Relaxed surfaces of Bi2Sn3Te6 (R-3m)

Miller indices refer to the conventional cell with roughly a = 4.5 Å, c = 65.0 Å. A slab's termination, or an adsorbate's site, needn't be the most stable one. Unless it was free, the lattice is the bulk crystal's, which may come from another functional.

A (0001) slab (2 Bi, 3 Sn and 6 Te atoms), relaxed in r2SCAN+rVV10:
11
Lattice="4.4391 0 0 -2.2195 3.8443 0 0 0 32.9572" pbc="T T F"
Te 0 0 7.24
Bi 2.22 1.281 8.895
Te 0 2.563 10.967
Sn 0 0 12.758
Te 2.22 1.281 14.643
Sn 0 2.563 16.479
Te 0 0 18.314
Sn 2.22 1.281 20.2
Te 0 2.563 21.99
Bi 0 0 24.062
Te 2.22 1.281 25.717

A (0001) slab with H added as an adsorbate (6 Bi, 1 H, 9 Sn and 18 Te atoms), relaxed in r2SCAN+rVV10 with the first 27 atoms held:
34
Lattice="0 7.6887 0 -6.6586 3.8443 0 0 0 32.9572" pbc="T T F"
Te 0 0 5.99
Te -2.22 3.844 5.99
Te -4.439 7.689 5.99
Bi -2.22 1.281 7.645
Bi -4.439 5.126 7.645
Bi 0 5.126 7.645
Te -4.439 2.563 9.717
Te 0 2.563 9.717
Te -2.22 6.407 9.717
Sn 0 0 11.508
Sn -2.22 3.844 11.508
Sn -4.439 7.689 11.508
Te -2.22 1.281 13.393
Te -4.439 5.126 13.393
Te 0 5.126 13.393
Sn -4.439 2.563 15.229
Sn 0 2.563 15.229
Sn -2.22 6.407 15.229
Te 0 0 17.064
Te -2.22 3.844 17.064
Te -4.439 7.689 17.064
Sn -2.22 1.281 18.95
Sn -4.439 5.126 18.95
Sn 0 5.126 18.95
Te -4.439 2.563 20.74
Te 0 2.563 20.74
Te -2.22 6.407 20.74
Bi -2.223 3.844 22.745
Bi -4.441 7.686 22.745
Bi -0.004 7.687 23.991
Te -0.004 4.661 24.597
Te -4.043 5.354 24.601
Te -2.624 9.198 24.597
H -0.006 7.685 25.792

A (0001) slab with H added as an adsorbate (6 Bi, 1 H, 9 Sn and 18 Te atoms, net moment 0.6 μB), relaxed in r2SCAN+rVV10 with the first 27 atoms held:
34
Lattice="0 7.6887 0 -6.6586 3.8443 0 0 0 32.9572" pbc="T T F"
Te 0 0 5.99
Te -2.22 3.844 5.99
Te -4.439 7.689 5.99
Bi -2.22 1.281 7.645
Bi -4.439 5.126 7.645
Bi 0 5.126 7.645
Te -4.439 2.563 9.717
Te 0 2.563 9.717
Te -2.22 6.407 9.717
Sn 0 0 11.508
Sn -2.22 3.844 11.508
Sn -4.439 7.689 11.508
Te -2.22 1.281 13.393
Te -4.439 5.126 13.393
Te 0 5.126 13.393
Sn -4.439 2.563 15.229
Sn 0 2.563 15.229
Sn -2.22 6.407 15.229
Te 0 0 17.064
Te -2.22 3.844 17.064
Te -4.439 7.689 17.064
Sn -2.22 1.281 18.95
Sn -4.439 5.126 18.95
Sn 0 5.126 18.95
Te -4.439 2.563 20.74
Te 0 2.563 20.74
Te -2.22 6.407 20.74
H -3.031 3.374 21.742
Bi -6.501 3.91 22.854
Bi -4.306 7.797 22.856
Bi -1.862 4.055 23.156
Te -2.069 1.341 24.506
Te -4.316 5.23 24.506
Te -6.086 9.304 24.767

A (0001) slab (6 Bi, 9 Sn and 18 Te atoms), relaxed in r2SCAN+rVV10 with the first 27 atoms held:
33
Lattice="0 7.6887 0 -6.6586 3.8443 0 0 0 32.9572" pbc="T T F"
Te 0 0 5.99
Te -2.22 3.844 5.99
Te -4.439 7.689 5.99
Bi -2.22 1.281 7.645
Bi -4.439 5.126 7.645
Bi 0 5.126 7.645
Te -4.439 2.563 9.717
Te 0 2.563 9.717
Te -2.22 6.407 9.717
Sn 0 0 11.508
Sn -2.22 3.844 11.508
Sn -4.439 7.689 11.508
Te -2.22 1.281 13.393
Te -4.439 5.126 13.393
Te 0 5.126 13.393
Sn -4.439 2.563 15.229
Sn 0 2.563 15.229
Sn -2.22 6.407 15.229
Te 0 0 17.064
Te -2.22 3.844 17.064
Te -4.439 7.689 17.064
Sn -2.22 1.281 18.95
Sn -4.439 5.126 18.95
Sn 0 5.126 18.95
Te -4.439 2.563 20.74
Te 0 2.563 20.74
Te -2.22 6.407 20.74
Bi -6.654 3.846 22.797
Bi -2.216 3.847 22.797
Bi -4.438 7.689 22.795
Te -2.214 1.284 24.465
Te -4.435 5.129 24.467
Te -6.653 8.972 24.467
